Relaxed structures: Fm-3m Pt(111) on Imm2 Cu2GeTe3(010)

15 cells of Pt(111) on 4 of Cu2GeTe3(010), with [2-31] along [10-1]; the film is strained by +1.5% and −1.3% in the plane and +0.0% along its normal. The learned potential PET-MAD placed the film on the substrate, for up to three pairs of terminations. DFT then relaxed up to 6 Å on each side of the interface, with the rest of the substrate held and the rest of the film rigid, and the same atoms of each slab alone.

The interface (Cu16Ge8Pt90Te24), relaxed in r2SCAN+rVV10:
138
Lattice="4.2799 5.8861 0 -12.8396 5.8861 0 0 0 38.4" pbc="T T F"
Te -6.427 4.366 7.052
Te -2.147 4.366 7.052
Te 2.133 4.366 7.052
Te -6.427 10.252 7.052
Cu -8.565 5.487 7.731
Cu -4.285 5.487 7.731
Cu -0.005 5.487 7.731
Cu -8.565 11.373 7.731
Ge -6.423 3.132 9.306
Ge -2.143 3.132 9.306
Ge 2.137 3.132 9.306
Ge -6.423 9.018 9.306
Te -0.003 1.495 9.351
Te -8.563 7.382 9.351
Te -4.283 7.382 9.351
Te -0.003 7.382 9.351
Cu 0.002 0.016 11.431
Cu -8.558 5.902 11.431
Cu -4.278 5.902 11.431
Cu 0.002 5.902 11.431
Te -6.418 4.535 11.507
Te -2.139 4.535 11.507
Te 2.141 4.535 11.507
Te -6.418 10.421 11.507
Te -8.567 7.473 13.421
Te -4.253 7.483 13.409
Te 0.014 1.502 13.497
Cu -2.111 2.882 13.453
Cu 2.12 2.928 13.491
Te 0.038 7.406 13.497
Cu -6.415 8.801 13.471
Cu -2.084 8.793 13.469
Te -2.041 4.443 15.516
Te -6.481 4.469 15.509
Ge -4.253 6.008 15.545
Te 2.074 4.35 15.631
Te -6.385 10.275 15.572
Ge -0.015 0.096 15.736
Ge -8.603 6.188 15.703
Ge 0.018 6.224 15.88
Te -4.087 7.747 17.55
Cu -6.818 3.942 17.946
Te -0.175 1.841 17.965
Te -4.318 2.603 18
Cu 2.111 3.401 17.964
Cu -2.106 4.219 18
Te -8.272 7.998 17.977
Cu -5.967 9.531 17.956
Pt 3.371 6.145 19.922
Pt -4.273 9.685 19.928
Pt -3.74 4.227 20.016
Pt 1.086 4.583 20.008
Pt -6.279 5.356 20.004
Pt -1.428 5.743 19.993
Pt -8.864 6.463 19.952
Pt -4.006 6.904 19.959
Pt -11.346 7.687 19.98
Pt -6.535 8.081 20.029
Pt -1.73 8.475 20.021
Pt -9.161 9.373 20.016
Pt -6.867 10.846 19.991
Pt -1.186 3.05 20.081
Pt 0.862 7.264 20.05
Pt -1.851 1.569 22.328
Pt -4.423 2.761 22.342
Pt 0.446 3.15 22.327
Pt -6.983 3.929 22.282
Pt -2.122 4.329 22.328
Pt 2.749 4.737 22.253
Pt -9.526 5.114 22.254
Pt -4.681 5.513 22.289
Pt 0.16 5.892 22.326
Pt -12.102 6.286 22.273
Pt -7.259 6.682 22.3
Pt -2.418 7.073 22.291
Pt -9.855 7.854 22.281
Pt -4.999 8.26 22.28
Pt -7.554 9.43 22.314
Pt 2.044 3.297 24.55
Pt -7.964 5.257 24.536
Pt -10.52 6.429 24.544
Pt -8.247 8.002 24.548
Pt -3.395 8.404 24.536
Pt -8.526 10.756 24.54
Pt -0.242 1.725 24.554
Pt -2.821 2.903 24.568
Pt -5.397 4.093 24.561
Pt -0.537 4.471 24.571
Pt -3.114 5.658 24.553
Pt 1.752 6.031 24.554
Pt -5.676 6.834 24.552
Pt -0.832 7.22 24.567
Pt -5.957 9.573 24.555
Pt 1.346 1.863 26.79
Pt -1.222 3.041 26.79
Pt -3.79 4.218 26.79
Pt 1.061 4.61 26.79
Pt -6.358 5.395 26.79
Pt -1.507 5.787 26.79
Pt 3.343 6.18 26.79
Pt -8.926 6.572 26.79
Pt -4.075 6.965 26.79
Pt 0.776 7.357 26.79
Pt -6.643 8.142 26.79
Pt -1.792 8.534 26.79
Pt -9.211 9.319 26.79
Pt -4.36 9.712 26.79
Pt -6.928 10.889 26.79
Pt -1.894 1.592 29.038
Pt -4.461 2.769 29.038
Pt 0.389 3.162 29.038
Pt -7.029 3.946 29.038
Pt -2.179 4.339 29.038
Pt 2.672 4.731 29.038
Pt -9.597 5.124 29.038
Pt -4.747 5.516 29.038
Pt 0.104 5.909 29.038
Pt -12.165 6.301 29.038
Pt -7.315 6.693 29.038
Pt -2.464 7.086 29.038
Pt -9.883 7.871 29.038
Pt -5.032 8.263 29.038
Pt -7.6 9.44 29.038
Pt -0.282 1.712 31.325
Pt -2.85 2.889 31.325
Pt 2.001 3.281 31.325
Pt -5.418 4.066 31.325
Pt -0.567 4.459 31.325
Pt -7.986 5.243 31.325
Pt -3.135 5.636 31.325
Pt 1.715 6.028 31.325
Pt -10.554 6.421 31.325
Pt -5.703 6.813 31.325
Pt -0.853 7.205 31.325
Pt -8.271 7.99 31.325
Pt -3.421 8.383 31.325
Pt -5.988 9.56 31.325
Pt -8.556 10.737 31.325

The strained slab of Fm-3m Pt(111) alone (Pt90), relaxed in r2SCAN+rVV10:
90
Lattice="4.2799 5.8861 0 -12.8396 5.8861 0 0 0 25.6" pbc="T T F"
Pt -1.15 3.027 7.202
Pt -3.717 4.204 7.202
Pt 1.133 4.597 7.202
Pt -6.285 5.382 7.202
Pt -1.435 5.774 7.202
Pt 3.415 6.166 7.202
Pt -8.854 6.559 7.202
Pt -4.003 6.951 7.202
Pt 0.847 7.344 7.202
Pt -11.422 7.736 7.202
Pt -6.572 8.129 7.202
Pt -1.721 8.521 7.202
Pt -9.139 9.306 7.202
Pt -4.288 9.698 7.202
Pt -6.856 10.875 7.202
Pt -1.83 1.564 9.466
Pt -4.398 2.741 9.467
Pt 0.452 3.134 9.467
Pt -6.966 3.918 9.467
Pt -2.115 4.311 9.467
Pt 2.735 4.704 9.467
Pt -9.534 5.096 9.466
Pt -4.684 5.488 9.467
Pt 0.167 5.881 9.467
Pt -12.102 6.273 9.466
Pt -7.252 6.665 9.466
Pt -2.401 7.058 9.466
Pt -9.82 7.843 9.466
Pt -4.969 8.235 9.466
Pt -7.537 9.412 9.466
Pt -0.23 1.681 11.693
Pt -2.798 2.858 11.693
Pt 2.053 3.25 11.693
Pt -5.366 4.035 11.693
Pt -0.515 4.428 11.693
Pt -7.934 5.212 11.693
Pt -3.083 5.605 11.693
Pt 1.768 5.997 11.693
Pt -10.501 6.389 11.693
Pt -5.651 6.782 11.693
Pt -0.801 7.175 11.693
Pt -8.219 7.959 11.693
Pt -3.369 8.351 11.693
Pt -5.936 9.529 11.693
Pt -8.504 10.706 11.693
Pt -1.203 2.988 13.923
Pt -3.77 4.166 13.923
Pt 1.08 4.558 13.923
Pt -6.338 5.343 13.923
Pt -1.488 5.735 13.923
Pt 3.363 6.128 13.923
Pt -8.906 6.52 13.923
Pt -4.056 6.912 13.923
Pt 0.795 7.305 13.923
Pt -11.474 7.697 13.923
Pt -6.624 8.09 13.923
Pt -1.773 8.482 13.923
Pt -9.192 9.267 13.923
Pt -4.341 9.659 13.923
Pt -6.909 10.837 13.923
Pt -1.874 1.54 16.17
Pt -4.442 2.717 16.17
Pt 0.408 3.109 16.17
Pt -7.01 3.894 16.17
Pt -2.16 4.287 16.17
Pt 2.691 4.679 16.17
Pt -9.578 5.071 16.17
Pt -4.728 5.464 16.17
Pt 0.123 5.856 16.17
Pt -12.146 6.249 16.17
Pt -7.296 6.641 16.17
Pt -2.445 7.033 16.17
Pt -9.863 7.818 16.17
Pt -5.013 8.211 16.17
Pt -7.581 9.388 16.17
Pt -0.263 1.659 18.457
Pt -2.831 2.837 18.457
Pt 2.02 3.229 18.457
Pt -5.399 4.014 18.457
Pt -0.548 4.406 18.457
Pt -7.966 5.191 18.457
Pt -3.116 5.583 18.457
Pt 1.735 5.976 18.457
Pt -10.534 6.368 18.457
Pt -5.684 6.761 18.457
Pt -0.833 7.153 18.457
Pt -8.252 7.938 18.457
Pt -3.401 8.33 18.457
Pt -5.969 9.508 18.457
Pt -8.537 10.685 18.457
